Computed properties of Ti2W7 (P-3m1)

The starting structure is a guess, made by putting other elements into another crystal's structure, and relaxing or resizing it with learned potentials.

Our DFT code relaxed the cell in r2SCAN, with our DFT code's soft PAW datasets, plane waves to 500 eV, Gaussian smearing of 0.1 eV. A copy was also relaxed with PBEsol (our DFT code).

Computing times, on virtual CPUs of a shared Intel Xeon server
Method | k-points | One run
r2SCAN (our DFT code) | 8×8×4 | 68 s on 1 CPU
PBEsol (our DFT code) | 8×8×4 | 49 s on 1 CPU
LAK (VASP) | 8×8×4 | not given
r2SCAN-L (VASP) | 8×8×4 | not given
HSE06 (our DFT code) | 8×8×4 | 1.7 min on 6 CPUs
HSEsol (our DFT code) | 8×8×4 | 1.8 min on 6 CPUs
PBEsol+DMFT (w2dynamics) | 8×8×4 | not given
One run is the wall time to compute the 9-atom cell from scratch, at fixed geometry with those k-points, plus any analysis of its bands, orbitals and charges, which differs between methods. DMFT's k-points and times are for primitive cells, which can have fewer atoms, and one run covers its bands and all the iterations of its loop.

The resistivity is only the part that phonons cause in a perfect, ordered crystal, by the Boltzmann equation with harmonic phonons and no thermal expansion. In tests, half of 74 compounds measured 1.1 to 2 times r2SCAN's value, or 1.2 to 2.1 times PBEsol's, in part from their defects. A quarter measured more, carbides often several times as much, and a few about a third less than was computed. Spin-orbit coupling is left out, and can matter with W: in tests with Ta, W, Re, Ir and Pt, leaving it out put the resistivity 4 to 36% low. The mean over directions is the inverse of the mean conductivity, and is near a polycrystal's value.

{"space_group": "P-3m1 (No. 164)", "abc_angstrom": [4.48, 4.48, 8.184], "angles": [90, 90, 120], "sites": [["Ti", "2d", 0.3333, 0.6667, 0.2207], ["W", "1a", 0, 0, 0], ["W", "2c", 0, 0, 0.3357], ["W", "2d", 0.6667, 0.3333, 0.4384], ["W", "2d", 0.6667, 0.3333, 0.1126]]}

Formation energy (eV/atom): r2SCAN gives −0.072, PBEsol gives −0.095
Volume per atom (Å³): r2SCAN gives 15.81, PBEsol gives 15.52
Resistivity from phonons at 300 K (mean over directions), in μΩ cm: r2SCAN gives 9.87, PBEsol gives 7.95
Bulk modulus (GPa): PBEsol gives 271

It has no band gap in r2SCAN, and the states at the Fermi level are mainly W d and Ti d. It has none in HSE06 or HSEsol either. Dynamical mean-field theory (PBEsol+DMFT in w2dynamics; U = 3.7 eV and J = 0.57 eV on Ti d) describes the paramagnet at 600 K. Such results depend on U and J. The paramagnet is a Fermi liquid. It has a mass enhancement of 1.0 and no large unscreened d moment.

At 0 K, r2SCAN finds no imaginary vibration in a supercell of 162 atoms.